Relaxed point defects in KHoO2 (R-3m)

Each is one defect in a periodic cell, named by the atoms that it adds and removes. Nearby atoms may have rearranged, and its site needn't be the most stable one. Unless it was free, the lattice is the bulk crystal's, which may come from another functional.

Nb in place of one Ho atom (Ho15K16NbO32, atomic moments summing to 1.8 μB), loosely relaxed in r2SCAN:
64
Lattice="6.8589 -3.96 -6.1884 0 7.92 -6.1884 6.8589 3.96 6.1884" pbc="T T T"
O 6.861 1.979 -10.429
O 8.576 4.95 -10.423
O 5.145 4.95 -10.428
Ho 5.146 2.968 -9.284
O 6.863 3.962 -8.143
K 8.565 -0.988 -6.196
K 8.555 4.936 -6.165
K 3.429 7.909 -6.196
K 6.857 7.916 -6.192
K 6.852 2.026 -6.145
K 5.178 4.919 -6.146
O 3.424 -0.001 -4.241
O 6.859 0.006 -4.237
O 10.278 0.009 -4.242
O 1.71 2.96 -4.24
O 5.119 2.955 -4.236
O 8.524 3.009 -4.201
O 11.997 2.96 -4.241
O 3.435 5.936 -4.239
O 6.868 5.866 -4.203
O 10.29 5.94 -4.246
O 5.149 8.895 -4.242
O 8.565 8.904 -4.243
Ho 6.854 -1.982 -3.098
Ho 5.139 1.001 -3.109
Ho 8.57 0.989 -3.096
Ho 3.439 3.949 -3.109
Nb 6.858 3.957 -3.099
Ho 10.276 3.97 -3.086
Ho 1.711 6.923 -3.097
Ho 5.143 6.924 -3.096
Ho 8.578 6.913 -3.086
Ho 6.863 9.898 -3.096
Ho 10.287 9.896 -3.097
O 5.15 -0.989 -1.952
O 8.566 -0.981 -1.951
O 3.426 1.977 -1.95
O 6.846 2.05 -1.992
O 10.28 1.98 -1.959
O 5.193 4.904 -1.993
O 1.717 4.953 -1.952
O 8.594 4.959 -1.959
O 12.003 4.955 -1.952
O 3.436 7.907 -1.952
O 6.856 7.907 -1.959
O 10.292 7.914 -1.953
K 10.285 0.005 -0.001
K 5.159 2.977 -0.03
K 8.536 2.995 -0.049
K 11.996 2.977 -0.005
K 3.428 5.936 -0.005
K 6.862 5.889 -0.049
K 10.285 5.936 -0.003
K 5.149 8.899 0.001
K 8.576 8.895 -0.004
O 6.853 3.953 1.949
Ho 3.427 1.978 3.092
Ho 5.146 4.95 3.092
Ho 8.57 4.946 3.09
Ho 6.856 7.92 3.091
O 5.139 2.963 4.228
O 8.572 2.964 4.233
O 6.854 5.939 4.232
K 6.857 3.957 6.183

Nb in place of one Ho atom (Ho15K16NbO32, charge -2, atomic moments summing to 1.8 μB), loosely relaxed in r2SCAN:
64
Lattice="6.8589 -3.96 -6.1884 0 7.92 -6.1884 6.8589 3.96 6.1884" pbc="T T T"
O 6.859 1.972 -10.448
O 5.137 4.948 -10.443
O 8.578 4.947 -10.446
Ho 10.284 5.938 -9.284
O 6.857 3.959 -8.153
K 6.856 7.917 -6.191
K 6.86 2.035 -6.132
K 5.187 4.915 -6.134
K 8.529 4.913 -6.135
O 6.856 -0.008 -4.25
O 5.087 2.921 -4.29
O 8.629 2.921 -4.284
O 3.43 5.932 -4.253
O 10.284 5.933 -4.254
O 6.858 5.982 -4.284
O 3.413 -0.012 -4.243
O 10.306 -0.01 -4.242
O 1.696 2.948 -4.24
O 12.018 2.947 -4.243
O 5.149 8.921 -4.236
O 8.568 8.918 -4.242
Ho 6.858 -1.981 -3.096
Ho 1.72 0.994 -3.102
Ho 5.163 1.023 -3.104
Ho 8.551 1.022 -3.104
Ho 11.997 0.995 -3.1
Ho 3.474 3.957 -3.098
Nb 6.857 3.956 -3.099
Ho 10.241 3.959 -3.099
Ho 1.72 6.922 -3.092
Ho 5.162 6.891 -3.092
Ho 8.552 6.89 -3.093
Ho 11.995 6.921 -3.093
Ho 6.861 9.895 -3.096
Ho 10.287 9.896 -3.096
O 5.148 -1.004 -1.954
O 8.565 -1.004 -1.954
O 1.697 4.969 -1.951
O 12.016 4.968 -1.953
O 3.412 7.925 -1.951
O 10.301 7.923 -1.951
O 6.856 1.931 -1.912
O 3.432 1.983 -1.942
O 10.283 1.984 -1.944
O 5.086 4.991 -1.912
O 8.627 4.992 -1.906
O 6.858 7.92 -1.946
K 5.186 3.001 -0.06
K 8.526 2.998 -0.062
K 6.855 5.878 -0.062
K 3.46 -0.002 -0.002
K 10.256 -0.003 -0.005
K 1.73 3.004 -0.007
K 11.987 3.002 -0.009
K 3.428 5.936 -0.004
K 10.286 5.936 -0.002
K 5.128 8.87 0
K 8.585 8.871 0
O 6.858 3.955 1.961
Ho 6.856 7.92 3.092
O 5.137 2.966 4.249
O 8.579 2.968 4.25
O 6.858 5.945 4.254
K 6.857 3.957 6.184

Nb in place of one Ho atom (Ho15K16NbO32, charge -4), loosely relaxed in r2SCAN:
64
Lattice="6.8589 -3.96 -6.1884 0 7.92 -6.1884 6.8589 3.96 6.1884" pbc="T T T"
O 6.85 1.977 -10.46
O 5.13 4.957 -10.459
O 8.569 4.957 -10.455
O 6.847 3.965 -8.181
K 8.598 -0.925 -6.19
K 10.276 1.985 -6.196
K 11.96 4.895 -6.192
K 6.852 2.058 -6.123
K 5.197 4.92 -6.12
K 8.501 4.918 -6.123
O 5.037 2.921 -4.391
O 8.655 2.926 -4.376
O 6.85 6.056 -4.388
O 6.849 0.004 -4.273
O 3.415 5.946 -4.278
O 10.279 5.945 -4.279
O 3.397 -0.002 -4.23
O 10.299 0.004 -4.225
O 1.684 2.954 -4.236
O 12.006 2.956 -4.234
O 5.143 8.936 -4.228
O 8.558 8.935 -4.23
Ho 10.28 -1.977 -3.097
Ho 6.848 -1.946 -3.087
Ho 1.729 1.007 -3.109
Ho 11.971 1.008 -3.104
Ho 5.203 1.125 -3.097
Ho 8.493 1.116 -3.096
Ho 3.555 3.964 -3.097
Nb 6.835 3.965 -3.101
Ho 10.151 3.967 -3.098
Ho 13.708 3.965 -3.097
Ho 5.202 6.807 -3.098
Ho 8.493 6.812 -3.101
Ho 1.729 6.919 -3.083
Ho 11.97 6.92 -3.089
Ho 6.852 9.876 -3.109
O 5.141 -1.005 -1.966
O 8.555 -1.005 -1.967
O 1.684 4.973 -1.957
O 12.007 4.974 -1.959
O 3.396 7.93 -1.963
O 10.299 7.925 -1.967
O 3.413 1.981 -1.916
O 10.278 1.988 -1.918
O 6.851 7.927 -1.923
O 6.849 1.883 -1.809
O 5.044 5.004 -1.807
O 8.651 5.004 -1.819
K 5.194 3.01 -0.075
K 8.499 3.012 -0.073
K 6.847 5.872 -0.071
K 3.489 0.007 -0.002
K 6.845 0.007 -0.005
K 10.209 0.006 -0.007
K 13.707 0.006 -0.005
K 11.96 3.034 -0.004
K 10.273 5.945 -0.003
K 8.597 8.855 -0.003
O 6.847 3.964 1.985
Ho 10.28 1.983 3.092
O 5.13 2.971 4.262
O 8.57 2.971 4.262
O 6.849 5.955 4.265

Nb in place of one Ho atom (Ho15K16NbO32, charge -3, atomic moments summing to 0.9 μB), relaxed in r2SCAN:
64
Lattice="6.8589 -3.96 -6.1884 0 7.92 -6.1884 6.8589 3.96 6.1884" pbc="T T T"
O 6.857 1.971 -10.458
O 5.138 4.954 -10.457
O 8.578 4.955 -10.46
O 6.856 3.961 -8.174
K 6.86 2.035 -6.146
K 5.195 4.92 -6.141
K 8.524 4.918 -6.145
O 5.05 2.908 -4.369
O 8.666 2.909 -4.374
O 6.86 6.053 -4.37
O 6.858 -0.004 -4.264
O 3.426 5.94 -4.268
O 10.29 5.94 -4.268
O 3.406 -0.008 -4.24
O 10.307 -0.009 -4.24
O 1.696 2.956 -4.247
O 12.02 2.957 -4.242
O 5.144 8.933 -4.241
O 8.57 8.933 -4.241
Ho 6.86 -1.96 -3.096
Ho 1.732 1.006 -3.111
Ho 11.98 1.003 -3.113
Ho 5.194 1.085 -3.105
Ho 8.52 1.089 -3.105
Ho 3.541 3.959 -3.103
Nb 6.857 3.967 -3.105
Ho 10.17 3.959 -3.106
Ho 5.199 6.83 -3.104
Ho 8.517 6.832 -3.106
Ho 1.731 6.92 -3.094
Ho 11.984 6.918 -3.094
Ho 6.856 9.878 -3.111
O 5.147 -1.011 -1.965
O 8.568 -1.008 -1.964
O 1.697 4.968 -1.962
O 12.017 4.964 -1.962
O 3.409 7.928 -1.966
O 10.306 7.928 -1.967
O 3.428 1.98 -1.939
O 10.287 1.982 -1.938
O 6.858 7.923 -1.944
O 6.853 1.872 -1.848
O 5.043 5.012 -1.834
O 8.667 5.014 -1.837
K 5.192 3.002 -0.061
K 8.517 3.001 -0.065
K 6.853 5.885 -0.06
K 3.48 0.003 -0.008
K 6.855 0.002 -0.012
K 10.235 0.001 -0.01
K 1.742 3.02 -0.011
K 11.974 3.017 -0.009
K 3.426 5.942 -0.01
K 10.288 5.943 -0.012
K 5.117 8.86 -0.009
K 8.595 8.862 -0.008
O 6.858 3.96 1.972
Ho 3.427 1.98 3.089
Ho 10.286 1.981 3.088
Ho 6.86 7.918 3.089
O 5.14 2.968 4.253
O 8.573 2.969 4.252
O 6.855 5.943 4.255
K 6.856 3.959 6.18

Nb in place of one Ho atom (Ho15K16NbO32, charge -1, atomic moments summing to 2.6 μB), loosely relaxed in r2SCAN:
64
Lattice="6.8589 -3.96 -6.1884 0 7.92 -6.1884 6.8589 3.96 6.1884" pbc="T T T"
O 6.857 1.978 -10.438
O 5.142 4.945 -10.435
O 8.573 4.947 -10.434
O 6.857 3.956 -8.153
K 6.86 2.031 -6.133
K 5.192 4.922 -6.134
K 8.525 4.92 -6.136
O 6.858 -0.004 -4.251
O 5.095 2.939 -4.264
O 8.62 2.941 -4.264
O 3.428 5.937 -4.253
O 10.287 5.937 -4.254
O 6.859 5.992 -4.264
O 3.416 -0.005 -4.239
O 10.298 -0.002 -4.238
O 1.705 2.958 -4.239
O 12.009 2.957 -4.238
O 5.148 8.916 -4.235
O 8.567 8.917 -4.237
Ho 6.856 -1.977 -3.093
Ho 1.719 0.99 -3.099
Ho 5.16 1.016 -3.099
Ho 8.553 1.017 -3.097
Ho 3.461 3.959 -3.099
Nb 6.857 3.956 -3.099
Ho 10.254 3.962 -3.098
Ho 1.719 6.921 -3.093
Ho 5.158 6.894 -3.096
Ho 8.558 6.895 -3.097
Ho 11.994 6.921 -3.092
O 5.146 -1.003 -1.955
O 8.567 -1.003 -1.956
O 1.706 4.955 -1.953
O 12.009 4.955 -1.952
O 3.417 7.921 -1.957
O 10.298 7.92 -1.955
O 6.855 1.923 -1.931
O 3.43 1.979 -1.945
O 10.287 1.979 -1.947
O 5.097 4.971 -1.931
O 8.617 4.973 -1.931
O 6.858 7.918 -1.949
K 5.188 2.993 -0.057
K 8.524 2.991 -0.062
K 6.855 5.884 -0.063
K 3.454 -0.002 -0.003
K 6.857 -0.004 -0.004
K 10.259 -0.002 -0.005
K 1.727 2.988 -0.002
K 11.988 2.988 -0.002
K 3.428 5.937 -0.006
K 10.285 5.936 -0.004
K 5.13 8.882 -0.003
K 8.584 8.884 -0.003
O 6.86 3.96 1.956
Ho 3.429 1.98 3.091
Ho 6.858 1.977 3.089
Ho 10.288 1.977 3.091
Ho 5.14 4.947 3.089
Ho 6.857 7.922 3.09
O 5.141 2.966 4.244
O 8.575 2.967 4.242
O 6.857 5.942 4.241
K 6.858 3.958 6.183

Nb in place of one Ho atom (Ho15K16NbO32, charge +1, atomic moments summing to 0.9 μB), loosely relaxed in r2SCAN:
64
Lattice="6.8589 -3.96 -6.1884 0 7.92 -6.1884 6.8589 3.96 6.1884" pbc="T T T"
O 6.858 1.976 -10.418
O 5.141 4.948 -10.416
O 8.573 4.948 -10.414
Ho 5.15 2.969 -9.287
Ho 8.565 2.967 -9.286
Ho 6.855 5.932 -9.287
O 6.857 3.958 -8.137
K 6.857 2.005 -6.168
K 5.161 4.932 -6.173
K 8.555 4.933 -6.175
K 3.413 7.916 -6.191
K 6.856 7.916 -6.191
O 3.443 0.011 -4.242
O 6.857 0.009 -4.228
O 10.272 0.014 -4.242
O 1.731 2.972 -4.243
O 5.241 3.025 -4.169
O 8.468 3.03 -4.167
O 11.984 2.971 -4.245
O 6.858 5.796 -4.16
O 3.439 5.932 -4.23
O 10.277 5.933 -4.232
O 5.149 8.886 -4.242
O 8.567 8.887 -4.247
Ho 5.133 0.975 -3.1
Ho 8.58 0.975 -3.099
Ho 3.413 3.957 -3.097
Nb 6.859 3.957 -3.097
Ho 10.303 3.961 -3.097
Ho 5.134 6.939 -3.094
Ho 8.583 6.94 -3.095
Ho 3.426 9.897 -3.096
Ho 10.287 9.895 -3.096
O 8.564 -0.971 -1.951
O 3.439 1.983 -1.963
O 10.275 1.984 -1.967
O 6.857 2.119 -2.034
O 5.248 4.884 -2.028
O 8.475 4.891 -2.025
O 3.442 7.9 -1.952
O 6.857 7.903 -1.967
O 10.274 7.901 -1.951
O 5.148 -0.973 -1.949
O 1.731 4.944 -1.949
O 11.982 4.946 -1.95
K 10.302 -0.002 -0.007
K 1.704 2.955 -0.004
K 5.159 2.979 -0.02
K 8.552 2.981 -0.023
K 12.008 2.956 -0.006
K 3.428 5.936 -0.004
K 6.857 5.908 -0.026
K 10.285 5.935 -0.002
K 5.151 8.917 -0.004
K 8.564 8.917 -0.004
O 6.858 3.956 1.944
Ho 6.862 1.981 3.092
Ho 5.15 4.948 3.092
Ho 8.567 4.946 3.091
Ho 6.856 7.92 3.092
O 5.142 2.965 4.217
O 8.575 2.967 4.22
O 6.859 5.94 4.221
K 6.856 3.956 6.183

Nb in place of one Ho atom (Ho31K32NbO64, charge +2), relaxed in r2SCAN:
128
Lattice="-13.7178 0 0 -6.8589 -11.88 0 -6.8589 -3.96 12.3767" pbc="T T T"
K -20.576 -11.88 0.014
K -17.157 -11.878 0.019
K -13.716 -11.874 0.037
K -10.277 -11.878 0.019
K -18.865 -8.919 0.019
K -15.432 -8.91 0.036
K -12 -8.91 0.035
K -8.568 -8.919 0.019
K -17.141 -5.942 0.037
K -13.716 -5.937 0.036
K -10.291 -5.941 0.037
K -6.858 -5.943 0.017
K -15.425 -2.961 0.019
K -12.008 -2.961 0.019
K -8.576 -2.967 0.017
K -5.14 -2.967 0.017
O -18.861 -10.89 1.948
O -15.431 -10.89 1.946
O -12.004 -10.89 1.945
O -8.574 -10.89 1.949
O -17.147 -7.919 1.946
O -10.289 -7.919 1.946
O -6.859 -7.919 1.948
O -15.433 -4.951 1.945
O -12.002 -4.951 1.946
O -8.574 -4.95 1.945
O -5.143 -4.951 1.946
O -13.718 -1.981 1.949
O -10.288 -1.981 1.948
O -6.859 -1.979 1.946
O -3.43 -1.981 1.948
O -13.718 -7.92 1.951
Ho -17.148 -9.9 3.093
Ho -13.718 -9.9 3.1
Ho -10.289 -9.9 3.093
Ho -6.859 -9.9 3.087
Ho -15.433 -6.93 3.1
Ho -12.003 -6.93 3.101
Ho -8.573 -6.929 3.094
Ho -5.144 -6.929 3.093
Ho -13.718 -3.96 3.093
Ho -10.287 -3.96 3.094
Ho -6.859 -3.96 3.093
Ho -3.43 -3.96 3.094
Ho -12.003 -0.99 3.087
Ho -8.573 -0.991 3.093
Ho -5.145 -0.991 3.094
Ho -1.715 -0.99 3.086
O -20.577 -11.88 4.237
O -17.148 -11.881 4.241
O -13.718 -11.881 4.239
O -10.288 -11.881 4.241
O -18.863 -8.91 4.241
O -15.433 -8.91 4.238
O -12.003 -8.91 4.238
O -8.573 -8.91 4.241
O -17.148 -5.939 4.239
O -13.718 -5.939 4.238
O -10.288 -5.939 4.239
O -6.859 -5.941 4.241
O -15.433 -2.969 4.241
O -12.003 -2.969 4.242
O -8.575 -2.97 4.241
O -5.144 -2.97 4.242
K -6.86 -7.926 6.15
K -10.294 -1.978 6.149
K -18.862 -10.89 6.152
K -15.429 -10.881 6.168
K -12.008 -10.881 6.168
K -8.577 -10.89 6.152
K -17.138 -7.922 6.168
K -13.718 -7.92 6.173
K -10.3 -7.922 6.168
K -15.427 -4.959 6.168
K -12.01 -4.959 6.168
K -8.578 -4.952 6.17
K -5.142 -4.953 6.17
K -13.72 -1.983 6.152
K -6.86 -1.977 6.17
K -3.427 -1.979 6.15
O -15.47 -12.855 8.147
O -11.965 -12.856 8.148
O -18.868 -6.97 8.147
O -8.567 -6.97 8.148
O -6.859 -3.96 8.146
O -17.116 -3.934 8.148
O -10.32 -3.935 8.148
O -22.09 -12.754 8.201
O -19.063 -12.754 8.2
O -20.577 -10.132 8.2
O -17.178 -9.917 8.168
O -13.717 -9.905 8.16
O -10.258 -9.918 8.169
O -15.436 -6.927 8.16
O -11.999 -6.928 8.16
O -13.718 -3.924 8.169
Nb -20.576 -11.88 9.281
Ho -17.123 -11.88 9.282
Ho -13.718 -11.88 9.282
Ho -10.313 -11.88 9.283
Ho -18.85 -8.888 9.281
Ho -15.428 -8.907 9.281
Ho -12.007 -8.908 9.281
Ho -8.586 -8.889 9.282
Ho -17.147 -5.94 9.282
Ho -13.718 -5.945 9.281
Ho -10.288 -5.94 9.282
Ho -6.859 -5.935 9.283
Ho -15.445 -2.992 9.283
Ho -11.99 -2.992 9.282
Ho -8.569 -2.972 9.283
Ho -5.148 -2.973 9.283
O -13.718 -13.855 10.403
O -23.975 -13.842 10.396
O -17.178 -13.842 10.395
O -20.577 -13.627 10.364
O -22.09 -11.006 10.364
O -19.062 -11.005 10.363
O -15.47 -10.904 10.415
O -11.965 -10.905 10.416
O -20.576 -7.956 10.395
O -17.178 -7.945 10.415
O -13.717 -7.92 10.417
O -10.257 -7.945 10.416
O -18.858 -4.952 10.403
O -8.577 -4.952 10.403
O -15.426 -4.91 10.416
O -12.009 -4.91 10.416

Nb in place of one Ho atom (Ho15K16NbO32, charge +2), loosely relaxed in HSE06:
64
Lattice="6.8589 -3.96 -6.1884 0 7.92 -6.1884 6.8589 3.96 6.1884" pbc="T T T"
O 6.858 1.974 -10.4
O 5.141 4.949 -10.399
O 8.575 4.948 -10.399
Ho 6.858 5.933 -9.291
O 6.858 3.958 -8.156
K 6.857 1.97 -6.215
K 5.136 4.949 -6.215
K 8.578 4.95 -6.213
K 3.406 7.917 -6.19
K 6.857 7.915 -6.191
O 3.459 0.025 -4.228
O 6.858 0.034 -4.203
O 10.254 0.026 -4.229
O 1.754 2.981 -4.229
O 11.96 2.981 -4.229
O 5.355 3.09 -4.172
O 8.363 3.086 -4.176
O 6.855 5.695 -4.174
O 3.46 5.919 -4.204
O 10.256 5.919 -4.205
O 5.15 8.865 -4.228
O 8.564 8.864 -4.229
Ho 5.131 0.967 -3.098
Ho 8.584 0.966 -3.096
Ho 3.403 3.958 -3.096
Nb 6.862 3.956 -3.104
Ho 10.307 3.959 -3.095
Ho 1.71 6.928 -3.102
Ho 5.131 6.947 -3.095
Ho 8.584 6.945 -3.096
Ho 12.006 6.928 -3.102
O 5.149 -0.95 -1.965
O 8.564 -0.95 -1.964
O 3.459 1.996 -1.99
O 10.257 1.995 -1.991
O 6.855 2.226 -2.024
O 5.359 4.822 -2.025
O 8.36 4.825 -2.022
O 1.752 4.932 -1.964
O 11.961 4.933 -1.965
O 3.46 7.891 -1.965
O 6.857 7.882 -1.99
O 10.255 7.89 -1.966
K 10.31 -0.002 -0.004
K 1.702 2.947 -0.002
K 12.012 2.948 -0.002
K 5.135 2.963 0.021
K 8.578 2.961 0.019
K 3.431 5.936 -0.007
K 6.857 5.946 0.021
K 10.286 5.936 -0.004
K 5.154 8.926 -0.003
K 8.561 8.926 -0.003
O 6.858 3.957 1.959
Ho 3.427 1.978 3.092
Ho 6.859 1.983 3.097
Ho 10.287 1.976 3.089
Ho 5.149 4.945 3.097
Ho 8.567 4.945 3.097
Ho 6.856 7.919 3.089
O 5.139 2.965 4.204
O 8.577 2.965 4.205
O 6.857 5.944 4.205
K 6.857 3.957 6.183

Nb in place of one Ho atom (Ho15K16NbO32, charge +1, atomic moments summing to 0.9 μB), relaxed in HSE06:
64
Lattice="6.8589 -3.96 -6.1884 0 7.92 -6.1884 6.8589 3.96 6.1884" pbc="T T T"
O 6.858 1.976 -10.405
O 5.142 4.949 -10.403
O 8.574 4.949 -10.403
Ho 6.857 5.936 -9.286
O 6.858 3.959 -8.151
K 6.857 1.995 -6.18
K 5.154 4.938 -6.181
K 8.561 4.939 -6.183
K 3.414 7.917 -6.192
K 6.857 7.916 -6.191
O 3.446 0.014 -4.232
O 6.858 0.014 -4.216
O 10.268 0.015 -4.232
O 1.736 2.973 -4.231
O 5.254 3.032 -4.166
O 8.457 3.034 -4.164
O 11.978 2.973 -4.232
O 6.858 5.786 -4.156
O 3.442 5.93 -4.218
O 10.273 5.93 -4.218
O 5.149 8.881 -4.233
O 8.566 8.881 -4.233
Ho 5.137 0.984 -3.101
Ho 8.577 0.983 -3.1
Ho 3.423 3.956 -3.099
Nb 6.857 3.957 -3.098
Ho 10.292 3.958 -3.097
Ho 1.71 6.927 -3.098
Ho 5.137 6.932 -3.095
Ho 8.578 6.931 -3.094
Ho 12.005 6.928 -3.098
O 5.148 -0.966 -1.962
O 8.566 -0.966 -1.962
O 3.441 1.985 -1.976
O 10.273 1.985 -1.977
O 6.857 2.128 -2.039
O 1.737 4.941 -1.963
O 5.258 4.88 -2.031
O 8.461 4.882 -2.029
O 11.978 4.942 -1.963
O 3.447 7.9 -1.963
O 6.857 7.9 -1.978
O 10.269 7.9 -1.963
K 10.301 -0.003 -0.004
K 1.706 2.957 -0.004
K 5.153 2.974 -0.013
K 8.56 2.976 -0.013
K 12.008 2.957 -0.004
K 3.428 5.937 -0.003
K 6.858 5.918 -0.015
K 10.286 5.936 -0.003
K 5.15 8.917 -0.003
K 8.565 8.916 -0.003
O 6.857 3.956 1.956
Ho 3.428 1.977 3.091
Ho 6.859 1.978 3.092
Ho 10.287 1.977 3.091
Ho 5.145 4.947 3.092
Ho 8.569 4.946 3.092
Ho 6.857 7.918 3.091
O 5.141 2.965 4.208
O 8.574 2.966 4.209
O 6.858 5.939 4.209
K 6.857 3.957 6.185

Nb in place of one Ho atom (Ho15K16NbO32, atomic moments summing to 1.7 μB), relaxed in HSE06:
64
Lattice="6.8589 -3.96 -6.1884 0 7.92 -6.1884 6.8589 3.96 6.1884" pbc="T T T"
O 6.862 1.978 -10.415
O 8.576 4.949 -10.41
O 5.146 4.951 -10.414
O 6.863 3.961 -8.156
K 8.565 -0.991 -6.197
K 6.85 2.016 -6.157
K 5.171 4.922 -6.158
K 8.563 4.942 -6.179
K 3.426 7.91 -6.197
K 6.857 7.917 -6.192
O 3.429 0.002 -4.229
O 6.861 0.009 -4.227
O 10.271 0.011 -4.231
O 1.716 2.964 -4.229
O 5.126 2.958 -4.232
O 8.516 3.016 -4.197
O 11.991 2.965 -4.23
O 3.44 5.935 -4.227
O 6.87 5.86 -4.198
O 10.284 5.936 -4.232
O 5.147 8.887 -4.231
O 8.566 8.897 -4.23
Ho 6.854 -1.978 -3.096
Ho 5.144 1.009 -3.112
Ho 8.565 0.999 -3.098
Ho 12 0.992 -3.098
Ho 3.449 3.948 -3.112
Nb 6.858 3.957 -3.097
Ho 10.267 3.967 -3.083
Ho 1.715 6.921 -3.096
Ho 5.149 6.915 -3.097
Ho 8.571 6.905 -3.083
Ho 12.002 6.926 -3.095
Ho 6.861 9.894 -3.099
O 5.148 -0.983 -1.965
O 8.569 -0.972 -1.964
O 3.43 1.979 -1.963
O 10.275 1.98 -1.968
O 6.845 2.055 -1.997
O 1.724 4.948 -1.965
O 5.2 4.898 -1.997
O 11.999 4.949 -1.966
O 8.589 4.956 -1.962
O 3.444 7.904 -1.964
O 6.853 7.905 -1.968
O 10.286 7.913 -1.967
K 10.289 0.004 0.001
K 5.151 2.971 -0.016
K 8.543 2.991 -0.037
K 11.997 2.975 -0.004
K 3.428 5.937 -0.004
K 6.864 5.898 -0.038
K 10.287 5.937 -0.003
K 5.149 8.905 0.002
K 8.576 8.898 -0.003
O 6.852 3.954 1.961
Ho 3.428 1.978 3.091
Ho 10.287 1.978 3.091
Ho 8.572 4.947 3.088
Ho 6.857 7.918 3.091
O 5.139 2.965 4.215
O 8.569 2.964 4.219
O 6.853 5.937 4.22
K 6.857 3.957 6.185

Nb in place of one Ho atom (Ho15K16NbO32, charge -1, atomic moments summing to 2.5 μB), relaxed in HSE06:
64
Lattice="6.8589 -3.96 -6.1884 0 7.92 -6.1884 6.8589 3.96 6.1884" pbc="T T T"
O 6.858 1.977 -10.425
O 5.143 4.947 -10.424
O 8.573 4.947 -10.424
O 6.858 3.959 -8.164
K 6.858 2.023 -6.146
K 5.182 4.925 -6.145
K 8.533 4.924 -6.145
O 5.094 2.939 -4.259
O 8.621 2.938 -4.259
O 6.858 5.995 -4.259
O 3.422 -0.002 -4.226
O 6.858 0.001 -4.241
O 10.293 -0.003 -4.227
O 1.711 2.961 -4.225
O 12.004 2.961 -4.226
O 3.431 5.936 -4.241
O 10.284 5.936 -4.242
O 5.145 8.911 -4.227
O 8.569 8.912 -4.226
Ho 6.857 -1.974 -3.095
Ho 1.719 0.99 -3.1
Ho 5.164 1.024 -3.097
Ho 8.551 1.024 -3.097
Ho 11.995 0.99 -3.1
Ho 3.47 3.958 -3.097
Nb 6.858 3.957 -3.097
Ho 10.245 3.958 -3.097
Ho 1.72 6.923 -3.094
Ho 5.163 6.89 -3.097
Ho 8.552 6.889 -3.097
Ho 11.995 6.923 -3.094
Ho 6.857 9.89 -3.101
O 5.145 -0.998 -1.969
O 8.57 -0.998 -1.969
O 3.43 1.979 -1.954
O 10.284 1.979 -1.954
O 1.71 4.952 -1.968
O 12.004 4.952 -1.969
O 3.422 7.918 -1.969
O 6.857 7.914 -1.954
O 10.292 7.918 -1.97
O 6.858 1.92 -1.935
O 5.094 4.976 -1.936
O 8.621 4.976 -1.935
K 3.446 -0.003 -0.004
K 6.857 -0.003 -0.004
K 10.268 -0.002 -0.003
K 1.722 2.983 -0.003
K 5.181 2.989 -0.049
K 8.533 2.989 -0.049
K 11.992 2.983 -0.003
K 3.428 5.937 -0.004
K 6.857 5.892 -0.049
K 10.287 5.937 -0.004
K 5.134 8.89 -0.003
K 8.581 8.89 -0.002
O 6.857 3.957 1.969
Ho 3.428 1.977 3.09
Ho 10.287 1.978 3.09
Ho 6.858 7.918 3.09
O 5.142 2.967 4.23
O 8.572 2.966 4.229
O 6.857 5.938 4.229
K 6.857 3.957 6.184

Nb in place of one Ho atom (Ho15K16NbO32, charge -2, atomic moments summing to 1.8 μB), relaxed in HSE06:
64
Lattice="6.8589 -3.96 -6.1884 0 7.92 -6.1884 6.8589 3.96 6.1884" pbc="T T T"
O 6.859 1.974 -10.44
O 5.139 4.947 -10.429
O 8.576 4.945 -10.433
O 6.858 3.957 -8.169
K 3.451 7.917 -6.191
K 6.859 2.024 -6.139
K 5.178 4.922 -6.143
K 8.538 4.919 -6.142
O 5.089 2.927 -4.282
O 8.627 2.928 -4.274
O 6.859 5.992 -4.289
O 3.421 -0.009 -4.232
O 6.855 -0.008 -4.24
O 10.298 -0.009 -4.233
O 1.702 2.953 -4.224
O 12.015 2.952 -4.23
O 3.43 5.935 -4.239
O 10.284 5.937 -4.242
O 5.143 8.912 -4.224
O 8.573 8.91 -4.229
Ho 6.858 -1.975 -3.092
Ho 1.722 0.993 -3.101
Ho 5.173 1.038 -3.102
Ho 8.54 1.035 -3.105
Ho 11.992 0.995 -3.1
Ho 3.483 3.956 -3.095
Nb 6.858 3.957 -3.097
Ho 10.232 3.959 -3.1
Ho 1.723 6.921 -3.094
Ho 5.173 6.878 -3.091
Ho 8.542 6.877 -3.092
Ho 11.993 6.92 -3.094
Ho 6.859 9.889 -3.102
Ho 10.287 9.897 -3.097
O 5.142 -0.996 -1.967
O 8.572 -0.996 -1.97
O 3.43 1.977 -1.953
O 10.283 1.98 -1.956
O 1.699 4.962 -1.965
O 12.013 4.961 -1.97
O 3.418 7.923 -1.962
O 6.858 7.922 -1.955
O 10.294 7.923 -1.962
O 6.856 1.922 -1.905
O 5.088 4.986 -1.921
O 8.626 4.987 -1.913
K 5.177 2.995 -0.053
K 8.537 2.993 -0.052
K 6.856 5.89 -0.056
K 6.857 -0.003 -0.003
K 10.264 -0.002 -0.005
K 1.727 2.995 -0.006
K 11.988 2.993 -0.008
K 3.428 5.937 -0.003
K 10.287 5.937 -0.003
K 5.129 8.879 0
K 8.585 8.88 0
O 6.856 3.957 1.974
Ho 3.426 1.977 3.091
Ho 6.857 7.918 3.091
O 5.138 2.968 4.236
O 8.576 2.968 4.235
O 6.856 5.941 4.245
K 6.857 3.957 6.184
